Relaxed point defects in Ba4OF6 (P42/nmc)

Each is one defect in a periodic cell, named by the atoms that it adds and removes. Nearby atoms may have rearranged, and its site needn't be the most stable one. Unless it was free, the lattice is the bulk crystal's, which may come from another functional.

O in place of one Ba atom (Ba23F36O7, charge -4), loosely relaxed in r2SCAN:
66
Lattice="0 8.7012 6.2549 8.7012 0 6.2549 8.7012 8.7012 -6.2549" pbc="T T T"
F 7.916 9.041 -4.421
Ba 8.778 10.864 -2.89
F 6.471 6.489 -1.79
F 12.813 8.51 -1.718
F 4.035 4.646 -1.578
F 8.996 8.437 -1.585
O 6.544 10.846 -1.582
F 8.986 13.317 -1.626
F 10.902 10.925 -1.341
Ba 6.541 8.631 -0.366
Ba 15.266 8.686 -0.304
Ba 6.343 4.26 -0.159
Ba 2.088 4.241 0.227
Ba 10.922 8.74 0.18
Ba 10.912 13.126 0.396
O 10.908 15.432 1.291
F 6.434 6.558 1.362
F 4.566 8.968 1.45
F 8.453 4.265 1.548
O 10.913 6.546 1.463
F 13.271 8.932 1.505
F 8.476 8.99 1.455
F 8.465 12.806 1.468
F 13.42 12.752 1.508
F 4.38 4.294 1.625
F 10.912 10.74 1.699
F 2.21 2.306 1.86
Ba 8.681 6.61 2.745
Ba 13.154 6.507 2.758
Ba 8.897 15.166 2.817
Ba 4.277 6.622 2.905
Ba 12.751 15.002 2.926
Ba 8.559 2.194 3.191
Ba 4.221 10.936 3.299
Ba 4.352 2.276 3.367
Ba 12.964 10.963 3.383
Ba 8.914 11.181 3.406
O 10.808 13.32 3.409
F 6.538 6.605 4.381
F 4.343 8.641 4.511
O 6.523 10.972 4.465
F 15.159 15.197 4.456
F 10.727 2.423 4.607
F 12.808 8.419 4.61
F 8.965 8.507 4.608
F 4.14 4.631 4.681
F 8.881 4.762 4.666
O 6.493 2.292 4.788
F 13.104 13.17 4.883
F 10.936 10.733 4.964
F 8.556 13.353 4.957
Ba 6.525 4.526 5.946
Ba 6.571 8.834 5.857
Ba 15.35 13.069 5.962
Ba 10.836 13.094 6.197
Ba 10.888 8.664 6.476
F 6.334 6.703 7.587
F 15.299 15.189 7.555
F 8.559 8.85 7.659
F 8.386 4.133 7.793
O 10.8 6.491 7.8
F 6.212 10.665 7.751
F 10.808 10.903 7.846
F 13.347 12.836 7.78
Ba 8.551 6.549 9.064
F 8.618 8.57 10.627

O in place of one Ba atom (Ba23F36O7, charge -3, atomic moments summing to 0.8 μB), loosely relaxed in r2SCAN:
66
Lattice="0 8.7012 6.2549 8.7012 0 6.2549 8.7012 8.7012 -6.2549" pbc="T T T"
F 7.942 8.993 -4.391
Ba 8.787 10.867 -2.887
F 6.49 6.467 -1.762
F 12.848 8.528 -1.708
F 4.07 4.618 -1.571
F 8.979 8.427 -1.554
O 6.543 10.84 -1.583
F 8.966 13.32 -1.6
F 10.903 10.909 -1.33
Ba 6.539 8.631 -0.338
Ba 15.278 8.693 -0.291
Ba 6.397 4.246 -0.163
Ba 2.105 4.247 0.227
Ba 10.931 8.719 0.179
Ba 10.884 13.059 0.38
F 6.465 6.547 1.357
F 4.562 8.986 1.45
F 8.5 4.263 1.533
O 10.909 6.536 1.491
F 13.272 8.905 1.51
F 8.475 8.998 1.482
F 8.395 12.765 1.462
F 13.43 12.763 1.524
O 10.885 15.376 1.45
F 4.412 4.302 1.608
F 10.919 10.744 1.704
F 2.221 2.302 1.87
Ba 13.131 6.49 2.798
Ba 8.669 6.603 2.775
Ba 4.298 6.633 2.878
Ba 12.923 15.07 2.947
Ba 8.724 15.19 2.859
O 10.815 13.63 3.022
Ba 8.554 2.185 3.211
Ba 4.198 10.909 3.328
Ba 13.03 10.896 3.339
Ba 8.822 11.054 3.339
Ba 4.362 2.311 3.373
F 6.538 6.612 4.397
O 6.516 10.944 4.46
F 15.183 15.191 4.471
F 10.713 2.422 4.621
F 12.82 8.437 4.606
F 8.948 8.55 4.594
F 4.307 8.608 4.562
F 4.129 4.657 4.698
F 8.886 4.758 4.666
O 6.493 2.291 4.808
F 12.998 13.163 4.798
F 10.924 10.846 4.861
F 8.672 13.247 4.872
Ba 6.558 8.825 5.884
Ba 15.28 13.058 5.95
Ba 6.542 4.526 5.959
Ba 10.842 13.079 6.326
Ba 10.886 8.715 6.445
F 6.351 6.716 7.601
F 15.233 15.173 7.553
F 8.567 8.856 7.659
F 8.403 4.14 7.809
O 10.819 6.534 7.763
F 6.223 10.678 7.761
F 10.804 10.916 7.846
F 13.258 12.831 7.757
Ba 8.597 6.554 9.062
F 8.632 8.558 10.649

Ba in place of one F atom (Ba25F35O6, charge +1), loosely relaxed in r2SCAN:
66
Lattice="0 8.7012 6.2549 8.7012 0 6.2549 8.7012 8.7012 -6.2549" pbc="T T T"
F 8.452 8.936 -4.676
Ba 8.741 10.888 -2.877
F 6.553 6.633 -1.794
F 8.96 8.464 -1.554
F 4.169 4.484 -1.457
F 12.763 8.365 -1.486
F 8.952 13.317 -1.541
F 2.244 2.252 -1.389
F 10.757 10.88 -1.266
Ba 6.832 4.594 -0.29
Ba 6.56 8.734 -0.297
Ba 15.178 8.62 -0.189
Ba 4.452 2.331 0.115
Ba 10.851 8.725 0.323
Ba 10.828 12.996 0.335
F 6.548 6.626 1.325
F 8.676 4.211 1.49
F 4.6 8.888 1.504
O 10.846 15.241 1.544
F 2.228 2.186 1.641
O 10.902 6.53 1.613
F 13.258 8.917 1.617
F 8.427 8.99 1.607
F 8.421 12.801 1.622
F 13.236 12.823 1.587
F 10.851 10.859 1.833
Ba 4.384 6.456 2.842
Ba 8.658 6.529 2.816
Ba 13.086 6.527 2.917
Ba 13.057 15.225 2.87
Ba 8.676 15.254 2.867
Ba 4.372 10.835 3.111
Ba 8.597 2.235 3.33
Ba 8.75 10.889 3.429
Ba 13.03 10.877 3.399
Ba 4.29 2.139 3.696
F 6.516 6.49 4.448
F 15.206 15.248 4.491
F 8.814 4.613 4.64
F 9.11 13.338 4.643
F 9.012 8.428 4.67
F 12.828 8.472 4.71
O 15.26 10.921 4.674
F 12.884 13.281 4.67
F 4.041 4.614 4.781
F 4.175 8.582 4.8
O 6.476 10.881 4.807
O 6.5 2.136 4.872
F 10.885 10.886 4.912
Ba 6.437 4.382 6.01
Ba 6.725 8.499 5.965
Ba 15.267 13.125 5.972
Ba 10.588 4.506 6.494
Ba 2.004 8.609 6.46
Ba 10.908 8.756 6.519
Ba 10.996 13.061 6.502
F 6.523 6.526 7.648
F 15.219 15.202 7.671
F 8.392 4.154 7.85
O 10.829 6.57 7.83
F 8.516 8.917 7.818
F 13.347 12.843 7.803
F 4.593 8.945 7.851
F 10.87 10.892 8.021
Ba 8.646 6.556 9.18
F 8.853 8.516 10.926

Ba in place of one F atom (Ba25F35O6, charge +3), loosely relaxed in r2SCAN:
66
Lattice="0 8.7012 6.2549 8.7012 0 6.2549 8.7012 8.7012 -6.2549" pbc="T T T"
F 8.472 9.02 -4.705
Ba 8.694 10.907 -2.84
F 6.566 6.671 -1.899
F 8.929 8.448 -1.56
F 8.943 13.307 -1.552
F 12.737 8.341 -1.463
O 6.538 10.882 -1.53
F 2.409 2.308 -1.361
F 4.266 4.585 -1.154
F 10.731 10.829 -1.229
Ba 6.966 4.661 -0.484
Ba 6.527 8.691 -0.294
Ba 15.2 8.646 -0.217
Ba 4.529 2.339 0.15
Ba 10.785 8.673 0.349
Ba 10.819 12.99 0.308
F 6.246 6.287 1.393
F 8.479 4.057 1.508
F 13.214 12.801 1.544
O 10.896 15.273 1.469
O 2.189 6.531 1.62
O 10.817 6.473 1.648
F 4.615 8.913 1.579
F 8.338 8.909 1.635
F 13.235 8.927 1.569
F 8.416 12.789 1.63
F 2.398 2.431 1.7
F 10.837 10.844 1.812
Ba 8.555 6.474 2.782
Ba 8.704 15.291 2.784
Ba 13.058 6.597 2.881
Ba 13.076 15.177 2.867
Ba 4.268 6.699 3.045
Ba 4.465 10.95 3.07
Ba 8.751 2.162 3.401
Ba 8.776 10.841 3.397
Ba 13.019 10.876 3.397
Ba 4.191 1.977 3.733
F 6.461 6.463 4.474
F 15.213 15.272 4.484
F 4.044 4.513 4.562
F 8.761 4.583 4.608
F 9.184 13.368 4.551
O 6.49 2.138 4.655
F 9.035 8.339 4.66
F 12.825 8.479 4.721
F 12.865 13.268 4.681
F 4.234 8.784 4.881
O 6.497 10.944 4.891
F 10.86 10.864 4.92
Ba 6.405 4.329 5.986
Ba 6.806 8.462 5.975
Ba 15.26 13.136 5.972
Ba 10.52 4.581 6.418
Ba 2.012 8.681 6.532
Ba 10.92 8.741 6.513
Ba 10.965 13.04 6.506
F 6.528 6.494 7.613
F 15.219 15.247 7.633
F 8.376 4.127 7.807
F 8.539 8.926 7.837
F 13.325 12.94 7.81
F 4.691 9.011 7.905
F 10.935 10.884 8.044
Ba 8.633 6.529 9.176
F 8.949 8.486 10.944

Ba in place of one F atom (Ba25F35O6, charge -1, atomic moments summing to 0.6 μB), loosely relaxed in r2SCAN:
66
Lattice="0 8.7012 6.2549 8.7012 0 6.2549 8.7012 8.7012 -6.2549" pbc="T T T"
F 8.558 8.775 -4.706
Ba 8.618 10.861 -2.663
F 6.515 6.536 -1.73
F 4.334 4.469 -1.588
F 12.749 8.479 -1.57
F 8.875 8.476 -1.525
F 8.808 13.201 -1.521
F 10.898 10.873 -1.363
O 6.535 10.874 -1.335
Ba 6.599 4.411 -0.252
Ba 6.52 8.616 -0.152
Ba 14.982 8.614 -0.207
Ba 2.38 4.683 0.096
Ba 10.823 13.076 0.223
Ba 10.802 8.744 0.289
F 8.535 4.16 1.531
F 6.589 6.493 1.467
O 10.87 6.51 1.454
F 4.656 4.156 1.572
O 2.245 6.61 1.615
F 13.107 8.84 1.591
F 4.591 8.916 1.603
F 8.48 8.92 1.638
F 8.451 12.84 1.597
F 13.14 12.935 1.562
O 10.897 15.177 1.737
F 10.907 10.896 1.763
Ba 8.654 15.217 2.913
Ba 13.131 15.219 2.914
Ba 4.367 6.527 2.967
Ba 8.802 6.498 2.984
Ba 12.967 6.532 2.973
Ba 4.272 2.153 3.308
Ba 13.153 10.897 3.318
Ba 4.354 10.872 3.389
Ba 8.786 10.9 3.398
F 6.579 6.53 4.527
F 15.258 15.228 4.537
O 6.567 2.152 4.645
F 4.144 4.43 4.649
F 10.777 2.162 4.745
F 4.342 8.574 4.669
F 8.915 8.564 4.675
F 12.979 8.597 4.67
O 6.591 10.894 4.724
F 8.976 13.287 4.71
F 12.886 13.282 4.696
F 8.805 4.343 4.791
F 10.954 10.893 4.834
Ba 6.314 4.445 6.034
Ba 6.62 8.671 5.991
Ba 15.194 13.116 6.087
Ba 8.767 2.193 6.446
Ba 2.37 8.36 6.359
Ba 10.959 8.692 6.395
Ba 10.939 13.01 6.479
F 6.597 6.51 7.676
F 15.182 15.259 7.69
F 8.646 4.296 7.837
F 4.671 8.865 7.818
F 8.553 8.852 7.769
F 13.263 12.845 7.866
F 10.915 10.866 7.959
Ba 8.814 6.564 9.262
Ba 8.676 10.852 9.343
F 8.804 8.698 11.078

Ba in place of one F atom (Ba25F35O6, charge -3, atomic moments summing to 1.1 μB), relaxed in r2SCAN:
66
Lattice="0 8.7012 6.2549 8.7012 0 6.2549 8.7012 8.7012 -6.2549" pbc="T T T"
F 8.607 8.76 -4.73
Ba 8.633 10.856 -2.694
F 6.543 6.489 -1.671
F 4.314 4.446 -1.557
F 12.926 8.654 -1.609
F 8.784 8.555 -1.538
F 8.802 13.179 -1.544
F 10.927 10.842 -1.437
O 6.559 10.848 -1.326
Ba 6.568 4.277 -0.173
Ba 6.526 8.587 -0.143
Ba 15.02 8.577 -0.149
Ba 2.34 4.695 0.107
Ba 10.851 8.628 0.17
Ba 10.853 13.002 0.173
F 8.639 4.314 1.528
F 6.571 6.473 1.492
F 4.511 4.307 1.569
O 10.891 6.531 1.624
O 2.238 6.633 1.626
F 13.12 8.783 1.59
F 4.572 8.92 1.591
F 8.517 8.875 1.593
F 8.512 12.819 1.585
F 13.126 12.933 1.589
O 10.872 15.116 1.589
F 10.944 10.837 1.712
Ba 8.776 6.538 3.023
Ba 13.016 6.508 3.009
Ba 4.363 6.564 2.998
Ba 8.766 15.174 3.016
Ba 12.98 15.209 3.019
Ba 4.435 2.182 3.231
Ba 4.306 10.889 3.349
Ba 13.165 10.861 3.3
Ba 8.799 10.859 3.353
O 6.555 10.877 4.55
F 4.205 4.429 4.646
F 6.551 6.591 4.594
F 15.236 15.201 4.573
F 4.322 8.625 4.689
F 8.878 8.602 4.734
F 12.994 8.593 4.677
F 8.852 13.126 4.724
F 13.016 13.122 4.683
O 6.632 2.2 4.822
F 10.778 2.177 4.755
F 8.785 4.38 4.762
F 10.965 10.907 4.818
Ba 6.315 4.532 6.111
Ba 6.568 8.801 6.095
Ba 15.226 13.085 6.116
Ba 2.331 8.359 6.342
Ba 8.745 2.196 6.352
Ba 10.955 8.724 6.401
Ba 10.939 13.145 6.393
F 6.552 6.57 7.749
F 15.238 15.225 7.749
F 8.616 4.317 7.785
F 4.497 8.753 7.818
F 8.646 8.779 7.781
F 13.249 12.868 7.844
F 10.866 10.908 7.919
Ba 8.568 10.903 9.222
Ba 8.786 6.568 9.262
F 8.769 8.701 11.021

Ba in place of one F atom (Ba25F35O6, charge +2, atomic moments summing to 0.2 μB), loosely relaxed in r2SCAN:
66
Lattice="0 8.7012 6.2549 8.7012 0 6.2549 8.7012 8.7012 -6.2549" pbc="T T T"
F 8.454 8.963 -4.683
Ba 8.726 10.893 -2.854
F 6.555 6.633 -1.823
F 8.949 8.459 -1.556
O 6.551 10.909 -1.563
F 12.764 8.398 -1.493
F 8.956 13.316 -1.547
F 2.299 2.25 -1.405
F 4.199 4.516 -1.365
F 10.768 10.863 -1.258
Ba 6.858 4.612 -0.346
Ba 6.556 8.721 -0.292
Ba 15.181 8.638 -0.202
Ba 4.45 2.303 0.101
Ba 10.832 8.704 0.33
Ba 10.82 12.993 0.336
F 6.463 6.542 1.345
F 8.588 4.146 1.517
F 4.606 8.892 1.539
O 10.866 15.25 1.53
O 10.876 6.506 1.618
F 13.251 8.93 1.597
F 8.402 8.966 1.619
F 8.415 12.794 1.629
F 13.229 12.817 1.58
F 2.265 2.25 1.654
F 10.845 10.852 1.831
Ba 8.642 6.522 2.81
Ba 8.685 15.256 2.849
Ba 4.356 6.55 2.916
Ba 13.073 6.561 2.899
Ba 13.061 15.212 2.88
Ba 4.423 10.887 3.074
Ba 8.686 2.199 3.368
Ba 8.759 10.875 3.421
Ba 13.026 10.879 3.406
Ba 4.252 2.104 3.676
F 6.503 6.464 4.453
F 15.209 15.264 4.49
F 8.798 4.602 4.635
F 9.091 13.33 4.628
F 4.036 4.586 4.719
F 9.021 8.405 4.671
F 12.83 8.474 4.72
F 12.87 13.282 4.68
O 6.503 2.147 4.771
F 4.186 8.635 4.814
O 6.475 10.897 4.85
F 10.875 10.881 4.916
Ba 6.43 4.364 6.017
Ba 6.757 8.476 5.961
Ba 15.269 13.128 5.969
Ba 10.564 4.519 6.455
Ba 1.99 8.611 6.494
Ba 10.913 8.756 6.516
Ba 10.966 13.058 6.5
F 6.522 6.514 7.64
F 15.221 15.225 7.654
F 8.393 4.145 7.835
O 10.858 6.544 7.844
F 8.516 8.93 7.824
F 13.332 12.889 7.798
F 4.661 8.977 7.876
F 10.904 10.891 8.027
Ba 8.636 6.547 9.178
F 8.888 8.503 10.933

Ba in place of one F atom (Ba25F35O6, charge -2, atomic moments summing to 0.9 μB), relaxed in r2SCAN:
66
Lattice="0 8.7012 6.2549 8.7012 0 6.2549 8.7012 8.7012 -6.2549" pbc="T T T"
F 8.492 8.779 -4.689
Ba 8.613 10.851 -2.666
F 6.474 6.527 -1.701
F 4.326 4.483 -1.581
F 12.733 8.459 -1.569
F 8.855 8.47 -1.511
F 8.803 13.164 -1.516
F 10.882 10.886 -1.358
O 6.524 10.86 -1.328
Ba 6.581 4.394 -0.229
Ba 14.962 8.601 -0.218
Ba 6.511 8.612 -0.137
Ba 2.373 4.656 0.123
Ba 10.877 13.132 0.225
Ba 10.801 8.765 0.273
O 10.876 6.52 1.44
F 8.555 4.173 1.517
F 6.579 6.488 1.474
F 4.645 4.144 1.582
O 2.272 6.605 1.616
F 13.094 8.833 1.598
F 4.585 8.936 1.591
F 8.481 8.92 1.639
F 8.431 12.834 1.595
F 13.146 12.872 1.617
F 10.899 10.903 1.761
O 10.837 15.175 1.844
Ba 13.154 15.222 2.836
Ba 8.612 15.217 2.916
Ba 4.375 6.523 3.035
Ba 8.805 6.492 2.973
Ba 12.962 6.534 2.965
Ba 4.288 2.139 3.34
Ba 13.144 10.885 3.323
Ba 4.358 10.905 3.368
Ba 8.78 10.907 3.394
F 6.65 6.529 4.468
F 15.255 15.222 4.53
O 6.575 2.136 4.642
F 4.132 4.368 4.596
F 4.33 8.666 4.595
F 10.783 2.185 4.718
F 8.914 8.567 4.666
F 12.971 8.583 4.675
O 6.591 10.899 4.723
F 8.952 13.287 4.718
F 12.901 13.276 4.675
F 8.819 4.349 4.766
F 10.945 10.889 4.837
Ba 6.578 8.621 5.985
Ba 6.291 4.509 6.072
Ba 15.201 13.115 6.066
Ba 8.736 2.168 6.397
Ba 2.435 8.354 6.397
Ba 10.952 8.685 6.404
Ba 10.95 13.037 6.437
F 6.734 6.515 7.726
F 8.566 8.856 7.746
F 15.143 15.245 7.681
F 13.257 12.868 7.844
F 8.703 4.257 7.869
F 4.757 8.926 7.875
F 10.91 10.889 7.933
Ba 8.849 6.557 9.299
Ba 8.656 10.851 9.322
F 8.789 8.707 11.049

Ba in place of one F atom (Ba25F35O6, charge -4, atomic moments summing to 0.9 μB), relaxed in r2SCAN:
66
Lattice="0 8.7012 6.2549 8.7012 0 6.2549 8.7012 8.7012 -6.2549" pbc="T T T"
F 8.522 8.745 -4.739
Ba 8.654 10.85 -2.718
F 4.338 4.472 -1.579
F 6.485 6.56 -1.633
F 12.778 8.451 -1.591
F 8.874 8.51 -1.504
O 6.535 10.85 -1.489
F 8.808 13.125 -1.501
F 10.934 10.886 -1.404
Ba 14.988 8.556 -0.195
Ba 6.57 4.33 -0.129
Ba 6.517 8.721 -0.04
Ba 2.359 4.655 0.098
Ba 10.849 8.767 0.242
Ba 10.906 13.122 0.199
O 10.914 6.549 1.436
F 8.671 4.306 1.54
F 6.584 6.518 1.515
F 4.507 4.279 1.569
O 2.236 6.578 1.625
F 4.449 8.799 1.586
F 8.623 8.802 1.626
F 13.117 8.818 1.605
F 13.147 12.859 1.613
F 8.598 12.986 1.563
F 10.899 10.895 1.725
O 10.836 15.179 1.859
Ba 13.138 15.184 2.865
Ba 8.822 6.53 2.994
Ba 12.977 6.542 3.011
Ba 8.608 15.23 2.966
Ba 4.358 6.537 3.053
Ba 4.431 2.141 3.236
Ba 4.439 10.905 3.279
Ba 8.667 10.917 3.292
Ba 13.126 10.871 3.316
F 6.652 6.574 4.514
F 4.195 4.324 4.577
F 4.32 8.694 4.621
F 15.249 15.159 4.579
F 8.796 4.353 4.729
F 8.858 8.621 4.68
F 12.984 8.609 4.71
O 6.576 10.919 4.717
F 12.916 13.233 4.694
F 8.913 13.267 4.711
O 6.588 2.121 4.781
F 10.823 2.199 4.753
F 10.916 10.889 4.805
Ba 6.307 4.531 6.084
Ba 6.557 8.75 6.079
Ba 15.211 12.967 6.173
Ba 8.745 2.168 6.329
Ba 2.388 8.353 6.373
Ba 10.916 8.674 6.395
Ba 10.928 13.048 6.421
F 15.159 15.21 7.716
F 8.65 4.283 7.81
F 6.696 6.535 7.766
F 8.651 8.739 7.794
F 4.552 8.801 7.839
F 13.141 12.99 7.846
F 10.883 10.893 7.91
Ba 8.566 10.864 9.23
Ba 8.835 6.519 9.309
F 8.776 8.677 11.018

Ba in place of one O atom (Ba25F36O5, charge +2), relaxed in r2SCAN:
66
Lattice="0 8.7012 6.2549 8.7012 0 6.2549 8.7012 8.7012 -6.2549" pbc="T T T"
F 8.544 8.839 -4.67
Ba 8.683 10.883 -2.937
F 6.518 6.538 -1.769
F 4.163 4.569 -1.595
F 8.88 8.492 -1.599
O 6.521 10.856 -1.561
F 8.877 13.273 -1.597
F 12.919 8.639 -1.453
F 10.983 10.892 -1.489
F 2.22 2.172 -1.391
Ba 6.575 4.403 -0.292
Ba 6.478 8.644 -0.256
Ba 15.498 8.332 -0.232
Ba 13.099 10.887 -0.005
Ba 2.206 4.373 0.171
Ba 10.651 8.573 0.229
Ba 10.651 13.208 0.233
F 6.521 6.519 1.359
F 4.565 4.186 1.464
O 10.861 6.535 1.543
F 8.435 8.953 1.55
F 2.117 2.2 1.637
F 8.495 4.109 1.572
O 2.194 6.504 1.568
F 4.578 8.904 1.569
F 13.401 8.953 1.588
F 10.986 10.879 1.638
F 8.461 12.814 1.573
F 13.381 12.829 1.597
O 10.875 15.236 1.583
Ba 8.65 6.536 2.837
Ba 4.387 6.538 2.864
Ba 13.069 6.499 2.887
Ba 8.668 15.202 2.938
Ba 13.073 15.254 2.91
Ba 4.261 2.207 2.966
Ba 8.866 2.178 3.328
Ba 4.367 10.862 3.374
Ba 8.755 10.868 3.394
Ba 12.988 10.875 3.587
F 6.539 6.659 4.447
F 15.237 15.09 4.455
F 8.972 4.607 4.627
F 4.148 8.448 4.698
F 8.966 8.444 4.675
F 12.806 8.465 4.679
O 6.578 10.899 4.671
F 8.981 13.279 4.703
F 12.796 13.299 4.709
F 4.24 4.406 4.792
F 10.837 10.865 4.939
Ba 6.777 4.721 6.013
Ba 6.576 8.75 5.988
Ba 15.19 13.011 6.027
Ba 2.204 8.726 6.463
Ba 10.881 8.704 6.523
Ba 10.875 12.988 6.549
F 6.505 6.627 7.678
F 15.235 15.134 7.694
F 8.531 4.193 7.808
F 4.551 8.89 7.755
F 8.507 8.951 7.825
F 13.264 12.816 7.819
F 10.922 10.845 8.013
Ba 8.706 6.537 9.091
F 9.002 8.434 10.912

Ba in place of one O atom (Ba25F36O5, charge +4), relaxed in r2SCAN:
66
Lattice="0 8.7012 6.2549 8.7012 0 6.2549 8.7012 8.7012 -6.2549" pbc="T T T"
F 8.511 8.94 -4.656
Ba 8.731 10.893 -2.836
F 6.505 6.573 -1.798
F 13.55 9.044 -1.663
F 4.12 4.556 -1.604
F 8.918 8.504 -1.574
F 11.113 10.9 -1.453
F 8.898 13.299 -1.544
F 2.175 2.177 -1.418
Ba 6.555 4.44 -0.342
Ba 6.46 8.639 -0.256
Ba 15.496 8.194 -0.106
Ba 2.169 4.394 0.137
Ba 13.106 10.882 0.093
Ba 10.586 8.561 0.316
Ba 10.613 13.22 0.312
F 4.544 4.246 1.404
F 6.539 6.523 1.351
F 4.543 8.908 1.54
F 13.437 8.882 1.534
F 13.386 12.918 1.536
F 6.565 15.046 1.47
F 2.065 2.209 1.616
F 8.405 4.069 1.587
O 2.149 6.49 1.584
O 10.822 6.527 1.559
F 8.416 8.94 1.577
F 11.049 10.884 1.591
F 8.474 12.807 1.592
O 10.873 15.264 1.58
Ba 4.221 2.218 2.789
Ba 4.398 6.578 2.799
Ba 8.618 6.498 2.863
Ba 13.048 6.467 2.903
Ba 13.075 15.271 2.923
Ba 8.68 15.215 2.984
Ba 4.357 10.862 3.36
Ba 8.728 10.862 3.414
Ba 12.96 10.864 3.643
F 6.489 6.652 4.473
F 15.215 15.053 4.513
F 4.858 4.008 4.605
F 8.802 4.445 4.646
F 4.102 8.434 4.671
F 8.925 8.405 4.685
F 12.778 8.46 4.672
O 15.213 10.84 4.662
O 6.557 10.917 4.665
F 8.971 13.282 4.699
F 12.77 13.308 4.697
F 10.805 10.856 4.955
Ba 6.551 8.777 5.947
Ba 6.778 4.858 6.147
Ba 15.166 12.945 6.058
Ba 2.174 8.73 6.423
Ba 10.847 8.69 6.508
Ba 10.841 12.986 6.542
F 6.529 6.706 7.738
F 4.53 8.842 7.701
F 8.438 8.96 7.842
F 13.219 12.809 7.806
F 8.491 4.135 7.859
F 10.879 10.838 8.018
Ba 8.713 6.549 9.155
Ba 8.902 10.868 9.507
F 8.844 8.586 10.92

Ba in place of one O atom (Ba25F36O5, charge -2, atomic moments summing to 0.5 μB), relaxed in r2SCAN:
66
Lattice="0 8.7012 6.2549 8.7012 0 6.2549 8.7012 8.7012 -6.2549" pbc="T T T"
F 8.666 8.697 -4.633
Ba 8.592 10.843 -3.022
F 6.525 6.463 -1.704
F 8.743 13.135 -1.654
F 4.171 4.539 -1.57
F 8.736 8.563 -1.584
F 2.204 2.195 -1.452
F 13.065 8.753 -1.504
F 10.934 10.835 -1.487
O 6.494 10.811 -1.395
Ba 6.548 4.274 -0.184
Ba 6.469 8.582 -0.211
Ba 15.502 8.433 -0.118
Ba 13.163 10.904 0.026
Ba 10.7 8.47 0.128
Ba 10.688 13.278 0.072
Ba 2.171 4.358 0.173
F 6.471 6.47 1.419
F 4.423 4.29 1.513
F 8.616 4.258 1.515
F 13.15 8.754 1.48
F 8.45 8.885 1.53
F 13.163 12.988 1.521
F 6.573 15.137 1.504
F 2.089 2.171 1.601
F 4.559 8.909 1.594
F 11.01 10.833 1.619
F 8.517 12.817 1.556
O 10.862 15.21 1.57
O 10.849 6.519 1.699
Ba 4.288 2.164 2.911
Ba 13.088 6.473 2.907
Ba 8.608 6.552 2.886
Ba 4.284 6.538 2.984
Ba 8.795 15.149 3.047
Ba 12.996 15.255 2.987
Ba 8.767 2.256 3.249
Ba 8.807 10.845 3.318
Ba 4.355 10.894 3.344
Ba 13.112 10.835 3.491
F 6.507 6.653 4.542
O 6.595 10.882 4.536
F 15.252 15.149 4.507
F 8.939 4.649 4.658
F 12.837 8.443 4.67
F 8.973 8.487 4.687
F 4.269 8.617 4.689
F 8.866 13.096 4.723
F 12.962 13.148 4.673
F 4.309 4.34 4.758
F 10.9 10.898 4.863
Ba 15.237 13.035 6.042
Ba 6.583 8.818 6.09
Ba 6.759 4.673 6.157
Ba 2.18 8.635 6.354
Ba 10.914 13.111 6.426
Ba 10.916 8.762 6.492
O 10.914 6.564 7.694
F 4.432 8.764 7.738
F 6.555 6.662 7.754
F 8.649 8.914 7.81
F 13.263 12.853 7.798
F 8.649 4.326 7.862
F 10.919 10.924 7.955
Ba 8.815 6.591 9.197
F 8.847 8.671 10.864

Ba in place of one O atom (Ba25F36O5, charge -4, atomic moments summing to 1.2 μB), relaxed in r2SCAN:
66
Lattice="0 8.7012 6.2549 8.7012 0 6.2549 8.7012 8.7012 -6.2549" pbc="T T T"
F 8.679 8.735 -4.59
Ba 8.586 10.855 -3.052
F 6.514 6.478 -1.676
F 8.747 13.065 -1.72
F 8.729 8.569 -1.622
F 2.209 2.203 -1.47
F 4.278 4.424 -1.548
F 13.004 8.759 -1.539
F 10.917 10.862 -1.512
O 6.529 10.854 -1.35
Ba 6.575 4.288 -0.176
Ba 6.521 8.601 -0.187
Ba 15.539 8.373 -0.087
Ba 13.159 10.87 0.026
Ba 2.162 4.456 0.097
Ba 10.703 8.466 0.076
Ba 10.656 13.301 0.064
F 2.063 2.176 1.545
F 4.423 4.307 1.479
F 8.651 4.266 1.518
F 6.544 6.475 1.454
F 13.092 8.747 1.512
F 13.2 12.989 1.543
F 15.123 6.445 1.609
O 10.842 6.503 1.566
O 2.239 6.554 1.588
F 4.575 8.877 1.575
F 8.5 8.872 1.555
F 11.01 10.848 1.629
F 8.479 12.76 1.593
O 10.916 15.206 1.638
Ba 4.231 2.194 2.889
Ba 4.33 6.529 3.006
Ba 8.739 6.538 2.986
Ba 12.941 6.485 3.024
Ba 8.755 15.143 2.972
Ba 12.989 15.284 2.995
Ba 8.762 2.232 3.201
Ba 8.815 10.84 3.327
Ba 4.352 10.875 3.318
Ba 13.16 10.885 3.496
O 6.59 10.892 4.532
F 15.194 15.156 4.46
F 8.782 4.467 4.641
F 6.545 6.661 4.566
F 4.354 4.307 4.722
F 4.279 8.63 4.685
F 8.841 8.605 4.704
F 12.978 8.578 4.678
F 8.872 13.098 4.704
F 12.991 13.172 4.691
F 10.919 10.862 4.849
Ba 6.562 8.839 6.106
Ba 15.279 13.12 6.07
Ba 6.724 4.675 6.188
Ba 2.13 8.582 6.335
Ba 10.917 8.624 6.414
Ba 10.931 13.09 6.398
F 4.398 8.789 7.719
F 8.651 4.357 7.846
F 6.564 6.682 7.767
F 8.66 8.865 7.775
F 13.249 12.856 7.809
F 10.922 10.877 7.907
Ba 8.826 6.584 9.28
F 8.846 8.746 10.812
